Relaxed structures: Y2Pd6Sb3

In Y2Pd6Sb3, one Sb atom in 9 was replaced by Ge, In or Sn. All runs used one cell of 33 atoms, in which the atoms and the lattice relaxed.

Y2Pd6Sb3 (P31m), relaxed in r2SCAN:
{"group": "P31m", "cell": {"a": 7.667, "c": 4.444}, "sites": [["Pd", "3c", 0, 0.2892, 0.4995], ["Pd", "3c", 0, 0.7943, 0.0002], ["Sb", "3c", 0, 0.6214, 0.5003], ["Y", "2b", "1/3", "2/3", 0]]}

Y2Pd6Sb3 (P31m), relaxed in PBEsol:
{"group": "P31m", "cell": {"a": 7.595, "c": 4.393}, "sites": [["Pd", "3c", 0, 0.2055, 0.9998], ["Pd", "3c", 0, 0.7159, 0.5005], ["Sb", "3c", 0, 0.3826, 0.4996], ["Y", "2b", "1/3", "2/3", 0.0002]]}

Ge substituting for Sb in Y2Pd6Sb3 (P31m), 1 in 9, relaxed in r2SCAN:
33
Lattice="7.6231 -0.0027 4.4363 -3.8128 6.604 4.4345 -3.8092 -6.6031 4.4363" pbc="T T T"
Pd -1.109 -1.904 2.229
Pd 2.203 0.008 2.229
Pd -1.193 2.066 2.19
Pd -3.015 -5.27 4.44
Pd 0.778 -1.348 4.441
Pd -1.581 0.019 4.44
Pd 6.071 -0.024 4.44
Pd 0.774 1.379 4.44
Pd -2.999 5.195 4.383
Y 0.013 -4.411 4.464
Y 3.813 -2.216 4.464
Pd -1.1 -1.899 6.64
Pd 2.194 0.003 6.64
Pd 2.723 -4.716 6.653
Sb -2.397 -4.095 6.655
Sb 1.449 -2.51 6.663
Pd -5.469 -0.103 6.654
Sb -2.92 0.008 6.653
Sb 4.745 0.029 6.655
Pd -1.099 1.903 6.677
Sb 1.453 2.533 6.653
Sb -2.372 4.108 6.657
Pd 2.823 4.685 6.654
Y -3.886 -2.209 8.81
Y 3.856 2.261 8.81
Y 0.035 -4.369 8.906
Y 3.766 -2.215 8.906
Pd 0.812 -1.406 8.922
Pd -1.559 -0.031 8.863
Pd 0.807 1.335 8.863
Ge 1.421 -2.462 11.08
Sb -2.872 -0.046 11.089
Sb 1.476 2.464 11.089

Ge substituting for Sb in Y2Pd6Sb3 (P31m), 1 in 9, relaxed in PBEsol:
33
Lattice="7.5553 -0.0012 4.385 -3.7777 6.5432 4.3834 -3.7766 -6.5437 4.385" pbc="T T T"
Pd -1.077 -1.855 2.199
Pd 2.145 0.006 2.199
Pd -1.164 2.016 2.167
Pd -2.975 5.154 4.341
Pd -2.994 -5.22 4.39
Y 0.013 -4.374 4.411
Y 3.782 -2.198 4.411
Pd 0.771 -1.335 4.39
Pd -1.563 0.018 4.386
Pd 6.018 -0.017 4.39
Pd 0.766 1.363 4.386
Pd 2.719 -4.71 6.576
Sb -2.36 -4.032 6.579
Sb 1.453 -2.517 6.581
Pd -1.069 -1.849 6.567
Pd -5.456 -0.094 6.579
Sb -2.922 0.007 6.573
Pd 2.136 0.001 6.567
Sb 4.672 0.028 6.579
Pd -1.067 1.848 6.599
Sb 1.455 2.534 6.573
Sb -2.333 4.04 6.584
Pd 2.81 4.678 6.579
Y -3.85 -2.189 8.711
Y 3.821 2.239 8.711
Y 0.034 -4.329 8.8
Y 3.732 -2.194 8.8
Pd 0.802 -1.389 8.811
Pd -1.545 -0.031 8.762
Pd 0.799 1.322 8.762
Ge 1.419 -2.458 10.953
Sb -2.879 -0.047 10.963
Sb 1.48 2.47 10.963

In substituting for Sb in Y2Pd6Sb3 (P31m), 1 in 9, relaxed in r2SCAN:
33
Lattice="7.6262 -0.0274 4.4623 -3.8374 6.6466 4.4633 -3.7893 -6.6182 4.4623" pbc="T T T"
Pd -1.066 1.847 2.226
Pd -1.115 -1.871 2.259
Pd 2.177 0.03 2.259
Pd -2.989 -5.256 4.455
Pd 0.787 -1.363 4.463
Pd -1.589 0.014 4.478
Pd 6.047 -0.039 4.455
Pd 0.782 1.384 4.478
Y -3.819 2.22 4.49
Y -0.013 4.417 4.49
Pd -3.044 5.273 4.46
Pd 2.733 -4.735 6.686
Sb -2.374 -4.076 6.689
Sb 1.46 -2.529 6.692
Pd -1.079 -1.886 6.678
Pd -5.469 0.007 6.686
Sb -2.923 -0.009 6.704
Pd 2.173 -0.009 6.678
Sb 4.717 0.018 6.689
Pd -1.115 1.931 6.718
Sb 1.469 2.527 6.704
Sb -2.394 4.147 6.689
Pd 2.729 4.739 6.686
Y 0.007 -4.431 8.892
Y 3.834 -2.222 8.892
Pd 0.797 -1.381 8.919
Pd -1.573 -0.002 8.918
Pd 0.789 1.362 8.918
Y -3.812 2.218 8.932
Y -0.014 4.41 8.932
In 1.488 -2.577 11.154
Sb -2.899 -0.004 11.151
Sb 1.453 2.509 11.151

In substituting for Sb in Y2Pd6Sb3 (P31m), 1 in 9, relaxed in PBEsol:
33
Lattice="7.5461 -0.031 4.4144 -3.8 6.5818 4.4147 -3.7462 -6.5506 4.4144" pbc="T T T"
Pd -1.08 -1.812 2.228
Pd 2.109 0.029 2.228
Pd -1.022 1.77 2.206
Pd -2.957 -5.2 4.406
Pd 0.777 -1.347 4.415
Pd -1.574 0.015 4.433
Pd 5.982 -0.039 4.406
Pd 0.774 1.371 4.433
Y -3.777 2.199 4.442
Y -0.016 4.37 4.442
Pd -3.015 5.222 4.411
Pd 2.728 -4.726 6.613
Sb -2.323 -4.003 6.618
Sb 1.461 -2.531 6.618
Pd -1.046 -1.819 6.614
Pd -5.476 0.001 6.613
Sb -2.938 -0.007 6.631
Pd 2.098 -0.003 6.614
Sb 4.628 0.01 6.618
Pd -1.081 1.873 6.641
Sb 1.474 2.541 6.631
Sb -2.354 4.078 6.618
Pd 2.737 4.743 6.613
Y 0.013 -4.388 8.793
Y 3.794 -2.206 8.793
Pd 0.789 -1.367 8.825
Pd -1.559 0.002 8.82
Pd 0.778 1.351 8.82
Y -3.769 2.196 8.837
Y -0.018 4.362 8.837
In 1.501 -2.6 11.034
Sb -2.901 -0.008 11.03
Sb 1.458 2.509 11.03

Sn substituting for Sb in Y2Pd6Sb3 (P31m), 1 in 9, relaxed in r2SCAN:
33
Lattice="7.6482 -0.0139 4.4506 -3.8369 6.6457 4.4519 -3.8121 -6.6305 4.4506" pbc="T T T"
Pd -1.108 -1.894 2.242
Pd 2.194 0.013 2.242
Pd -1.104 1.913 2.215
Pd -3.017 -5.272 4.446
Pd 6.074 -0.023 4.446
Pd 0.787 -1.364 4.453
Pd -1.582 0.008 4.459
Pd 0.783 1.374 4.459
Y -3.823 2.218 4.466
Y -0.009 4.419 4.466
Pd -3.047 5.277 4.455
Pd 2.731 -4.731 6.668
Sb -2.385 -4.106 6.673
Sb 1.458 -2.525 6.676
Pd -1.095 -1.911 6.663
Pd -5.453 0.009 6.67
Sb -2.908 -0.008 6.684
Pd 2.203 -0.007 6.663
Sb 4.749 0.012 6.673
Pd -1.11 1.923 6.694
Sb 1.461 2.514 6.684
Sb -2.386 4.133 6.678
Pd 2.719 4.727 6.67
Y 0.004 -4.431 8.883
Y 3.836 -2.219 8.883
Pd 0.791 -1.37 8.895
Pd -1.574 -0.004 8.901
Pd 0.791 1.361 8.901
Y -3.824 2.216 8.907
Y -0.008 4.42 8.907
Sn 1.457 -2.523 11.127
Sb -2.906 0 11.127
Sb 1.453 2.516 11.127

Sn substituting for Sb in Y2Pd6Sb3 (P31m), 1 in 9, relaxed in PBEsol:
33
Lattice="7.5758 -0.0152 4.3998 -3.8014 6.5842 4.4005 -3.7748 -6.5685 4.3998" pbc="T T T"
Pd -1.078 -1.842 2.213
Pd 2.134 0.012 2.213
Pd -1.067 1.848 2.194
Pd -2.989 -5.221 4.395
Pd 0.779 -1.35 4.402
Pd -1.565 0.008 4.409
Pd 6.016 -0.022 4.395
Pd 0.775 1.359 4.409
Y -3.788 2.196 4.415
Y -0.008 4.378 4.415
Pd -3.02 5.231 4.402
Pd 2.725 -4.72 6.593
Sb -2.342 -4.04 6.598
Sb 1.458 -2.526 6.6
Pd -1.065 -1.855 6.592
Pd -5.448 0.007 6.594
Sb -2.916 -0.007 6.606
Pd 2.139 -0.005 6.592
Sb 4.67 0.008 6.598
Pd -1.081 1.872 6.613
Sb 1.464 2.522 6.606
Sb -2.35 4.069 6.6
Pd 2.718 4.722 6.594
Y 0.006 -4.392 8.78
Y 3.8 -2.201 8.78
Pd 0.782 -1.355 8.795
Pd -1.558 -0.002 8.798
Pd 0.781 1.349 8.798
Y -3.786 2.196 8.804
Y -0.009 4.377 8.804
Sn 1.465 -2.538 11
Sb -2.908 -0.001 10.998
Sb 1.455 2.517 10.998
